Relaxed surfaces of Sc3MoO6 (R-3)

Miller indices refer to the conventional cell with roughly a = 9.0 Å, c = 10.6 Å. A slab's termination, or an adsorbate's site, needn't be the most stable one. Unless it was free, the lattice is the bulk crystal's, which may come from another functional.

A (21-31) slab (12 Mo, 72 O and 36 Sc atoms, net moment 2 μB), relaxed in r2SCAN with the first 75 atoms held:
120
Lattice="12.427 0 0 5.6993 13.73 0 0 0 23.3259" pbc="T T F"
Mo 5.791 7.85 6.158
O 12.515 5.813 6.373
O 6.141 6.008 6.479
O 3.999 7.786 6.735
O 9.631 7.506 6.76
O 10.891 12.45 6.938
O 3.281 4.321 6.969
O 9.435 4.476 7.048
O 17.12 12.516 6.985
O 2.36 0.576 7.08
O 8.6 0.604 7.075
O 6.681 9.311 7.089
O 5.332 1.824 7.151
O 11.585 1.937 7.201
Sc 10.829 5.997 7.303
Sc 6.522 0.182 7.369
Sc 0.31 0.265 7.416
Sc 3.364 2.332 7.523
Sc 9.581 2.432 7.506
Sc 13.761 4.967 7.527
Mo 8.971 12.482 7.641
Mo 15.163 12.511 7.624
Sc 7.583 5.096 7.703
Sc 4.347 5.81 7.747
Sc 8.589 8.593 7.85
Sc 14.774 8.608 7.84
O 12.826 9.065 7.909
Sc 5.47 10.82 7.935
O 15.754 10.432 8.022
Sc 11.67 10.737 7.964
O 9.541 10.443 8.09
O 13.157 12.151 8.341
O 14.786 6.523 8.36
O 6.938 12.172 8.395
O 1.686 3.107 8.645
O 7.905 3.164 8.599
O 11.981 4.771 8.74
O 7.706 6.793 8.736
O 5.712 4.666 8.783
Mo 5.956 2.64 8.967
Mo 12.143 2.732 9.057
O 6.306 0.614 9.357
O 12.53 0.688 9.405
O 10.184 2.133 9.479
O 3.992 2.172 9.514
O 10.87 7.056 9.455
O 15.502 12.596 9.608
O 9.262 12.671 9.631
O 4.776 6.87 9.758
O 5.297 10.044 9.82
Sc 12.409 8.366 9.946
O 14.617 8.736 9.907
O 11.424 10.239 9.922
O 8.39 8.787 10.035
Sc 6.33 8.101 10.235
Sc 15.596 10.521 10.228
Sc 13.38 13.016 10.245
Sc 9.347 10.565 10.255
Sc 7.177 13.057 10.272
Mo 8.972 6.752 10.414
Mo 15.203 6.752 10.4
Sc 10.777 0.436 10.562
Sc 4.576 0.476 10.585
Sc 8.612 2.935 10.577
Sc 2.364 2.976 10.601
Sc 11.634 5.402 10.608
O 9.569 4.718 10.805
O 6.534 3.261 10.905
O 3.345 4.765 10.909
Sc 5.548 5.132 10.868
O 12.658 3.452 11.021
O 13.202 6.639 11.025
O 8.692 0.822 11.201
O 2.454 0.898 11.224
O 7.082 6.441 11.383
O 13.957 11.314 11.313
O 7.772 11.362 11.36
O 5.422 12.802 11.428
O 11.653 12.884 11.475
Mo 5.809 10.758 11.785
Mo 11.987 10.864 11.859
O 12.179 8.831 12.007
O 10.208 6.74 12.108
O 5.955 8.715 12.1
O 10.045 10.323 12.245
O 16.266 10.374 12.181
O 11.028 1.333 12.44
O 4.813 1.345 12.488
O 3.077 6.894 12.523
O 8.443 3.061 12.745
O 2.226 3.039 12.769
Sc 12.52 2.676 12.89
Sc 6.309 2.759 12.864
O 5.14 4.421 12.915
Sc 13.558 7.731 12.95
Sc 3.214 4.836 13.044
Sc 9.405 4.918 13.009
Mo 2.808 0.982 13.204
Mo 9.002 1.02 13.19
Sc 10.362 8.401 13.161
Sc 4.156 8.488 13.292
Sc 8.371 11.063 13.332
Sc 14.591 11.159 13.305
Sc 17.651 13.23 13.418
Sc 7.106 7.479 13.526
Sc 11.438 13.317 13.466
O 11.442 4.331 13.645
O 6.371 11.555 13.639
O 12.616 11.665 13.679
O 15.599 12.919 13.741
O 0.853 0.968 13.835
O 8.519 9.002 13.794
O 14.655 9.174 13.829
O 9.363 12.884 13.753
O 7.078 1.044 13.884
O 8.274 5.951 14.049
O 11.918 7.383 14.34
O 5.403 7.644 14.438
Mo 12.574 5.641 14.507
O 14.251 5.133 14.738

A (21-31) slab (12 Mo, 72 O and 36 Sc atoms, net moment 2 μB), relaxed in HSE06+D4 with the first 75 atoms held:
120
Lattice="12.427 0 0 5.6993 13.73 0 0 0 23.3259" pbc="T T F"
Mo 5.791 7.85 6.158
O 12.515 5.813 6.373
O 6.141 6.008 6.479
O 3.999 7.786 6.735
O 9.631 7.506 6.76
O 10.891 12.45 6.938
O 3.281 4.321 6.969
O 9.435 4.476 7.048
O 17.12 12.516 6.985
O 2.36 0.576 7.08
O 8.6 0.604 7.075
O 6.681 9.311 7.089
O 5.332 1.824 7.151
O 11.585 1.937 7.201
Sc 10.829 5.997 7.303
Sc 6.522 0.182 7.369
Sc 0.31 0.265 7.416
Sc 3.364 2.332 7.523
Sc 9.581 2.432 7.506
Sc 13.761 4.967 7.527
Mo 8.971 12.482 7.641
Mo 15.163 12.511 7.624
Sc 7.583 5.096 7.703
Sc 4.347 5.81 7.747
Sc 8.589 8.593 7.85
Sc 14.774 8.608 7.84
O 12.826 9.065 7.909
Sc 5.47 10.82 7.935
O 15.754 10.432 8.022
Sc 11.67 10.737 7.964
O 9.541 10.443 8.09
O 13.157 12.151 8.341
O 14.786 6.523 8.36
O 6.938 12.172 8.395
O 1.686 3.107 8.645
O 7.905 3.164 8.599
O 11.981 4.771 8.74
O 7.706 6.793 8.736
O 5.712 4.666 8.783
Mo 5.956 2.64 8.967
Mo 12.143 2.732 9.057
O 6.306 0.614 9.357
O 12.53 0.688 9.405
O 10.184 2.133 9.479
O 3.992 2.172 9.514
O 10.87 7.056 9.455
O 15.502 12.596 9.608
O 9.262 12.671 9.631
O 4.776 6.87 9.758
O 5.297 10.044 9.82
Sc 12.409 8.366 9.946
O 14.617 8.736 9.907
O 11.424 10.239 9.922
O 8.39 8.787 10.035
Sc 6.33 8.101 10.235
Sc 15.596 10.521 10.228
Sc 13.38 13.016 10.245
Sc 9.347 10.565 10.255
Sc 7.177 13.057 10.272
Mo 8.972 6.752 10.414
Mo 15.203 6.752 10.4
Sc 10.777 0.436 10.562
Sc 4.576 0.476 10.585
Sc 8.612 2.935 10.577
Sc 2.364 2.976 10.601
Sc 11.634 5.402 10.608
O 9.569 4.718 10.805
O 6.534 3.261 10.905
O 3.345 4.765 10.909
Sc 5.548 5.132 10.868
O 12.658 3.452 11.021
O 13.202 6.639 11.025
O 8.692 0.822 11.201
O 2.454 0.898 11.224
O 7.082 6.441 11.383
O 13.963 11.316 11.295
O 7.77 11.36 11.335
O 5.428 12.808 11.406
O 11.653 12.872 11.449
Mo 5.814 10.773 11.756
Mo 12.004 10.852 11.835
O 12.232 8.821 12.016
O 10.185 6.743 12.096
O 5.978 8.741 12.079
O 10.057 10.347 12.214
O 16.277 10.399 12.162
O 11.022 1.32 12.426
O 3.183 6.977 12.43
O 4.804 1.338 12.47
O 8.413 3.055 12.721
Sc 6.283 2.756 12.838
O 2.215 3.064 12.783
Sc 12.501 2.65 12.876
O 5.124 4.421 12.886
Sc 3.188 4.896 12.955
Sc 9.318 4.917 12.953
Sc 13.628 7.673 12.989
Sc 10.367 8.437 13.098
Mo 2.81 0.999 13.187
Mo 8.997 1.026 13.172
Sc 4.193 8.537 13.265
Sc 8.375 11.076 13.295
Sc 14.591 11.161 13.271
Sc 17.649 13.223 13.385
Sc 11.445 13.305 13.425
Sc 7.118 7.508 13.508
O 6.382 11.571 13.601
O 12.63 11.672 13.643
O 11.266 4.172 13.712
O 8.527 9.029 13.743
O 9.367 12.895 13.702
O 15.598 12.921 13.695
O 0.845 0.967 13.788
O 7.065 1.039 13.834
O 14.67 9.171 13.784
O 13.945 5.709 14.023
O 8.269 5.972 14.04
Mo 12.131 5.687 14.415
O 11.804 7.494 14.364
O 5.429 7.692 14.414

A (21-31) slab with H added as an adsorbate (1 H, 12 Mo, 72 O and 36 Sc atoms, net moment 1 μB), relaxed in HSE06+D4 with the first 75 atoms held:
121
Lattice="12.427 0 0 5.6993 13.73 0 0 0 23.3259" pbc="T T F"
Mo 5.791 7.85 6.158
O 12.515 5.813 6.373
O 6.141 6.008 6.479
O 3.999 7.786 6.735
O 9.631 7.506 6.76
O 10.891 12.45 6.938
O 3.281 4.321 6.969
O 9.435 4.476 7.048
O 17.12 12.516 6.985
O 2.36 0.576 7.08
O 8.6 0.604 7.075
O 6.681 9.311 7.089
O 5.332 1.824 7.151
O 11.585 1.937 7.201
Sc 10.829 5.997 7.303
Sc 6.522 0.182 7.369
Sc 0.31 0.265 7.416
Sc 3.364 2.332 7.523
Sc 9.581 2.432 7.506
Sc 13.761 4.967 7.527
Mo 8.971 12.482 7.641
Mo 15.163 12.511 7.624
Sc 7.583 5.096 7.703
Sc 4.347 5.81 7.747
Sc 8.589 8.593 7.85
Sc 14.774 8.608 7.84
O 12.826 9.065 7.909
Sc 5.47 10.82 7.935
O 15.754 10.432 8.022
Sc 11.67 10.737 7.964
O 9.541 10.443 8.09
O 13.157 12.151 8.341
O 14.786 6.523 8.36
O 6.938 12.172 8.395
O 1.686 3.107 8.645
O 7.905 3.164 8.599
O 11.981 4.771 8.74
O 7.706 6.793 8.736
O 5.712 4.666 8.783
Mo 5.956 2.64 8.967
Mo 12.143 2.732 9.057
O 6.306 0.614 9.357
O 12.53 0.688 9.405
O 10.184 2.133 9.479
O 3.992 2.172 9.514
O 10.87 7.056 9.455
O 15.502 12.596 9.608
O 9.262 12.671 9.631
O 4.776 6.87 9.758
O 5.297 10.044 9.82
Sc 12.409 8.366 9.946
O 14.617 8.736 9.907
O 11.424 10.239 9.922
O 8.39 8.787 10.035
Sc 6.33 8.101 10.235
Sc 15.596 10.521 10.228
Sc 13.38 13.016 10.245
Sc 9.347 10.565 10.255
Sc 7.177 13.057 10.272
Mo 8.972 6.752 10.414
Mo 15.203 6.752 10.4
Sc 10.777 0.436 10.562
Sc 4.576 0.476 10.585
Sc 8.612 2.935 10.577
Sc 2.364 2.976 10.601
Sc 11.634 5.402 10.608
O 9.569 4.718 10.805
O 6.534 3.261 10.905
O 3.345 4.765 10.909
Sc 5.548 5.132 10.868
O 12.658 3.452 11.021
O 13.202 6.639 11.025
O 8.692 0.822 11.201
O 2.454 0.898 11.224
O 7.082 6.441 11.383
O 7.765 11.349 11.337
O 13.966 11.317 11.299
O 5.429 12.777 11.402
O 11.658 12.885 11.453
Mo 5.817 10.75 11.769
Mo 11.993 10.87 11.828
O 12.2 8.845 11.969
O 10.175 6.743 12.105
O 5.927 8.689 12.119
O 10.058 10.348 12.224
O 16.272 10.357 12.157
O 11.032 1.303 12.423
O 4.809 1.34 12.476
O 3.125 6.953 12.477
O 2.218 3.011 12.746
O 8.449 3.057 12.722
Sc 6.29 2.77 12.841
Sc 12.512 2.682 12.872
O 5.143 4.432 12.906
Sc 13.528 7.682 12.932
Sc 3.154 4.84 13.048
Sc 9.432 4.885 12.983
Sc 10.456 8.4 13.137
Mo 2.802 0.991 13.185
Mo 9.01 1.028 13.17
Sc 4.071 8.551 13.199
Sc 8.394 11.071 13.286
Sc 14.575 11.179 13.28
Sc 7.238 7.452 13.387
Sc 17.662 13.228 13.381
Sc 11.442 13.324 13.427
O 11.382 4.247 13.604
O 6.387 11.545 13.605
O 12.625 11.678 13.644
O 8.537 8.96 13.709
O 9.371 12.873 13.703
O 15.606 12.909 13.694
O 0.849 0.95 13.8
O 7.075 1.049 13.837
O 14.693 9.19 13.799
O 8.229 5.918 14
O 11.929 7.475 14.276
Mo 12.538 5.631 14.409
O 5.451 7.694 14.493
O 14.364 5.27 14.608
H 5.292 7.237 15.318

A (21-31) slab (16 Mo, 96 O and 48 Sc atoms), relaxed in r2SCAN+rVV10+U:
160
Lattice="12.4231 0 0 5.7463 13.7422 0 0 0 26.7335" pbc="T T F"
O 5.767 10.186 7.505
Mo 5.696 8.3 7.797
O 6.154 6.165 8.123
O 3.871 7.684 8.266
O 3.316 4.291 8.438
O 9.405 4.391 8.422
O 10.134 7.658 8.434
O 10.953 12.379 8.507
O 2.383 0.583 8.635
O 17.064 12.641 8.618
O 8.53 0.599 8.67
O 5.389 1.79 8.695
O 11.577 1.923 8.662
Sc 0.297 0.244 8.94
Sc 6.495 0.107 8.965
Sc 3.452 2.266 9.04
Sc 9.565 2.376 9.017
Sc 7.507 4.993 9.065
Sc 13.979 4.829 9.207
Sc 4.464 5.877 9.166
Mo 8.976 12.437 9.18
Mo 15.132 12.495 9.233
Sc 10.394 5.972 9.295
Sc 5.453 10.862 9.325
Sc 8.712 8.538 9.422
Sc 14.826 8.608 9.436
O 6.656 8.798 9.507
O 12.864 9.02 9.517
O 15.7 10.44 9.612
Sc 11.691 10.69 9.557
O 9.528 10.41 9.655
O 6.967 12.203 9.915
O 12.062 4.814 10.042
O 14.722 6.448 9.953
O 13.147 12.116 10.006
O 7.975 3.164 10.144
O 8.482 6.417 10.053
O 1.794 3.113 10.167
O 5.769 4.663 10.261
Mo 6.023 2.626 10.546
Mo 12.194 2.717 10.497
O 6.276 0.581 10.946
O 12.494 0.689 10.931
O 4.052 2.134 11.037
O 10.25 2.189 11.007
O 4.792 6.929 11.163
O 10.998 6.942 11.248
O 9.307 12.629 11.191
O 15.502 12.644 11.239
O 5.18 10.166 11.422
Sc 6.22 8.333 11.544
O 8.382 8.743 11.543
O 14.623 8.725 11.519
O 11.381 10.163 11.502
Sc 12.452 8.336 11.56
Sc 9.297 10.55 11.812
Sc 15.54 10.562 11.789
Sc 7.202 13.11 11.819
Sc 13.422 13.097 11.886
Mo 2.844 6.745 11.97
Mo 9.033 6.774 12.024
Sc 10.774 0.469 12.142
Sc 2.482 2.983 12.147
Sc 8.679 3.023 12.112
Sc 4.569 0.419 12.154
Sc 5.593 5.186 12.278
Sc 11.819 5.198 12.275
O 6.633 3.341 12.432
O 12.83 3.364 12.409
O 3.464 4.768 12.417
O 9.707 4.798 12.42
O 2.472 0.904 12.685
O 8.689 0.938 12.716
O 7.046 6.577 12.723
O 13.278 6.567 12.704
O 7.731 11.392 12.914
O 13.931 11.358 12.942
O 5.474 12.938 13.089
O 11.695 12.904 13.125
Mo 5.746 10.874 13.322
Mo 11.959 10.855 13.411
O 6.01 8.825 13.608
O 12.23 8.792 13.645
O 9.974 10.337 13.821
O 16.197 10.372 13.793
O 4.913 1.409 14.011
O 11.104 1.419 14.029
O 3.269 7.049 14.018
O 9.486 7.083 14.049
O 2.25 3.19 14.313
O 8.494 3.22 14.317
O 5.325 4.646 14.301
O 11.551 4.623 14.325
Sc 6.365 2.801 14.456
Sc 12.562 2.788 14.458
Sc 3.279 4.964 14.622
Sc 9.475 5.004 14.587
Sc 13.607 7.517 14.591
Sc 7.388 7.567 14.58
Mo 2.926 1.214 14.709
Mo 9.114 1.243 14.764
Sc 4.282 8.632 14.847
Sc 10.502 8.619 14.915
Sc 8.407 11.179 14.921
Sc 14.587 11.167 14.945
O 6.323 11.566 15.232
O 9.322 12.986 15.19
O 15.504 13.005 15.214
Sc 11.484 13.397 15.19
Sc 17.676 13.393 15.173
O 12.524 11.563 15.312
O 0.96 1.045 15.485
O 8.397 9.1 15.544
O 14.625 9.085 15.495
O 7.167 1.058 15.57
O 14.131 5.798 15.728
O 7.906 5.853 15.697
O 11.887 7.299 15.802
O 5.682 7.406 15.787
Mo 12.186 5.271 16.237
Mo 5.934 5.36 16.187
O 6.189 3.324 16.472
O 3.983 4.823 16.59
O 10.163 4.874 16.567
O 3.475 1.57 16.682
O 12.319 3.173 16.69
O 4.558 9.613 16.728
O 9.659 1.538 16.782
O 10.738 9.527 16.818
O 8.176 11.32 17.079
O 14.427 11.29 17.121
Sc 6.014 11.039 17.177
O 17.264 12.709 17.217
O 11.048 12.931 17.226
Sc 15.301 13.121 17.297
Sc 8.993 13.191 17.312
Sc 1.563 2.015 17.439
Sc 12.25 10.868 17.407
Sc 10.402 3.158 17.526
Mo 14.996 9.236 17.501
Sc 7.493 2.11 17.568
Mo 8.73 9.295 17.554
Sc 4.45 2.994 17.669
Sc 2.393 5.611 17.716
Sc 8.506 5.721 17.694
Sc 11.661 7.743 17.794
Sc 5.463 7.879 17.769
O 6.569 6.196 18.04
O 12.804 6.063 18.073
O 3.427 7.388 18.063
O 9.575 7.404 18.097
O 13.064 9.088 18.113
O 6.752 9.349 18.225
O 1.823 0.329 18.299
O 2.552 3.596 18.312
O 8.642 3.696 18.296
O 8.085 0.302 18.467
O 5.804 1.824 18.612
Mo 12.006 13.429 18.937
O 11.935 11.543 19.229

A (21-31) slab (24 Mo, 144 O and 72 Sc atoms), relaxed in r2SCAN+rVV10+U with the first 82 atoms held:
240
Lattice="12.4231 0 0 5.7463 13.7422 0 0 0 32.3435" pbc="T T F"
Mo 5.746 10.864 13.367
Mo 11.958 10.864 13.367
O 5.983 8.81 13.674
O 12.195 8.81 13.674
O 9.981 10.354 13.817
O 16.192 10.354 13.817
O 4.925 1.4 14.001
O 11.137 1.4 14.001
O 3.251 7.068 14.018
O 9.463 7.068 14.018
O 2.283 3.192 14.321
O 8.495 3.192 14.321
O 5.292 4.624 14.298
O 11.503 4.624 14.298
Sc 6.365 2.792 14.436
Sc 12.577 2.792 14.436
Sc 3.237 4.982 14.616
Sc 9.448 4.982 14.616
Sc 7.387 7.574 14.632
Sc 13.599 7.574 14.632
Mo 2.951 1.223 14.769
Mo 9.162 1.223 14.769
Sc 4.26 8.615 14.907
Sc 10.472 8.615 14.907
Sc 8.411 11.207 14.923
Sc 14.623 11.207 14.923
Sc 11.494 13.397 15.103
Sc 17.706 13.397 15.103
O 6.356 11.565 15.241
O 12.567 11.565 15.241
O 9.364 12.997 15.217
O 15.576 12.997 15.217
O 0.976 1.046 15.538
O 7.188 1.046 15.538
O 8.396 9.121 15.52
O 14.608 9.121 15.52
O 7.879 5.835 15.722
O 14.09 5.835 15.722
O 5.664 7.379 15.865
O 11.876 7.379 15.865
Mo 5.901 5.324 16.172
Mo 12.113 5.324 16.172
O 6.138 3.27 16.479
O 12.35 3.27 16.479
O 3.924 4.814 16.622
O 10.136 4.814 16.622
O 3.406 1.528 16.823
O 9.618 1.528 16.823
O 4.615 9.603 16.806
O 10.827 9.603 16.806
O 8.185 11.394 17.126
O 14.396 11.394 17.126
O 11.193 12.827 17.103
O 17.405 12.827 17.103
Sc 6.055 10.995 17.241
Sc 12.266 10.995 17.241
Sc 1.331 2.034 17.437
Sc 7.542 2.034 17.437
Sc 9.138 13.184 17.421
Sc 15.35 13.184 17.421
Mo 8.852 9.426 17.574
Mo 15.064 9.426 17.574
Sc 4.416 3.075 17.712
Sc 10.627 3.075 17.712
Sc 8.566 5.667 17.728
Sc 14.778 5.667 17.728
Sc 5.438 7.857 17.908
Sc 11.649 7.857 17.908
O 6.511 6.025 18.046
O 12.723 6.025 18.046
O 3.308 7.457 18.022
O 9.519 7.457 18.022
O 2.34 3.581 18.325
O 8.552 3.581 18.325
O 6.878 9.248 18.343
O 13.089 9.248 18.343
O 1.822 0.295 18.527
O 8.034 0.295 18.527
O 5.819 1.839 18.67
O 12.031 1.839 18.67
Mo 11.803 13.527 18.977
Mo 18.014 13.527 18.977
O 5.785 10.189 7.522
Mo 5.69 8.302 7.808
O 6.139 6.166 8.121
O 3.86 7.688 8.269
O 3.308 4.3 8.436
O 9.394 4.392 8.417
O 10.118 7.671 8.439
O 10.942 12.378 8.501
O 2.378 0.588 8.63
O 17.067 12.638 8.624
O 8.528 0.595 8.664
O 5.381 1.795 8.689
O 11.574 1.926 8.665
Sc 0.296 0.247 8.942
Sc 6.488 0.107 8.952
Sc 3.443 2.273 9.031
Sc 9.56 2.378 9.012
Sc 7.494 4.992 9.058
Sc 13.97 4.837 9.21
Sc 4.453 5.885 9.171
Mo 8.968 12.438 9.178
Mo 15.13 12.486 9.217
Sc 10.378 5.98 9.29
Sc 5.457 10.858 9.344
Sc 8.687 8.54 9.427
Sc 14.814 8.609 9.441
O 6.628 8.795 9.532
O 12.853 9.015 9.514
Sc 11.676 10.681 9.545
O 15.706 10.435 9.619
O 9.507 10.413 9.654
O 6.964 12.207 9.926
O 12.05 4.825 10.033
O 8.461 6.419 10.038
O 14.711 6.456 9.957
O 13.139 12.111 9.988
O 7.967 3.16 10.139
O 1.793 3.118 10.164
O 5.758 4.669 10.266
Mo 6.016 2.631 10.54
Mo 12.194 2.732 10.495
O 6.279 0.589 10.93
O 12.513 0.708 10.934
O 4.042 2.133 11.033
O 10.249 2.191 11
O 4.775 6.932 11.176
O 10.973 6.944 11.249
O 9.3 12.636 11.189
O 15.506 12.644 11.218
O 14.606 8.736 11.524
O 11.359 10.15 11.485
O 5.18 10.166 11.453
Sc 6.203 8.332 11.581
Sc 12.434 8.33 11.571
O 8.362 8.744 11.552
Sc 9.28 10.546 11.815
Sc 15.549 10.557 11.794
Sc 7.209 13.116 11.823
Sc 13.437 13.102 11.856
Mo 9 6.762 12.018
Mo 15.244 6.758 11.978
Sc 4.561 0.425 12.135
Sc 10.777 0.466 12.116
Sc 8.677 3.018 12.11
Sc 2.485 2.985 12.151
Sc 5.577 5.193 12.279
Sc 11.795 5.216 12.278
O 6.627 3.342 12.431
O 12.845 3.397 12.401
O 3.44 4.781 12.421
O 9.675 4.791 12.414
O 2.482 0.905 12.736
O 8.708 0.926 12.719
O 7.02 6.582 12.745
O 13.252 6.593 12.716
O 7.728 11.399 12.922
O 13.944 11.371 12.923
O 5.48 12.917 13.049
O 11.699 12.908 13.076
O 5.858 11.475 19.295
O 12.061 11.483 19.267
O 9.817 13.02 19.421
O 16.033 12.992 19.421
O 4.762 4.056 19.627
O 10.995 4.067 19.598
O 9.306 9.722 19.624
O 15.531 9.743 19.608
O 8.339 5.858 19.929
O 14.573 5.869 19.922
O 5.169 7.252 19.943
O 11.387 7.307 19.913
Sc 6.219 5.433 20.065
Sc 12.437 5.455 20.064
Sc 9.337 7.63 20.234
Sc 15.529 7.664 20.193
Sc 7.238 10.183 20.228
Sc 13.453 10.224 20.209
Mo 9.015 3.887 20.326
Mo 2.771 3.893 20.366
Sc 2.465 0.091 20.55
Sc 8.734 0.102 20.528
Sc 10.323 11.289 20.487
Sc 16.551 11.275 20.521
O 3.408 1.913 20.819
O 9.652 1.905 20.791
Sc 5.58 2.318 20.773
Sc 11.812 2.316 20.762
O 0.411 0.484 20.891
O 6.655 0.499 20.858
O 7.041 3.704 21.094
O 8.255 11.747 21.126
O 13.24 3.716 21.167
O 14.461 11.754 21.156
O 7.766 8.458 21.344
O 13.972 8.515 21.311
O 5.502 9.942 21.409
O 11.734 10.06 21.413
Mo 5.82 7.918 21.848
Mo 11.998 8.017 21.803
O 12.256 5.979 22.077
O 3.798 7.53 22.179
O 10.047 7.488 22.205
O 9.553 4.23 22.306
O 5.965 5.824 22.309
O 3.303 4.193 22.387
O 16.798 12.185 22.417
O 10.622 12.28 22.356
O 2.307 0.214 22.724
O 8.507 0.236 22.689
O 5.161 1.633 22.829
O 11.386 1.854 22.81
Sc 12.085 13.71 22.798
Sc 3.199 2.04 22.902
Sc 9.328 2.109 22.916
Sc 5.879 13.533 22.999
Sc 7.636 4.668 23.053
Sc 4.045 5.812 23.134
Mo 8.632 11.907 23.127
Sc 13.561 4.764 23.173
Mo 14.795 11.955 23.166
Sc 10.52 5.657 23.286
Sc 8.454 8.27 23.332
Sc 14.571 8.375 23.313
Sc 5.295 10.401 23.401
Sc 11.526 10.541 23.391
O 6.44 8.723 23.68
O 12.633 8.853 23.655
O 9.486 10.054 23.679
O 15.636 10.062 23.712
O 6.694 11.752 23.718
O 12.82 12.011 23.841
O 7.896 2.977 23.904
O 8.619 6.256 23.927
O 14.706 6.349 23.907
O 1.729 2.959 24.073
O 11.876 4.484 24.224
Mo 12.322 2.346 24.535
O 12.226 0.46 24.822
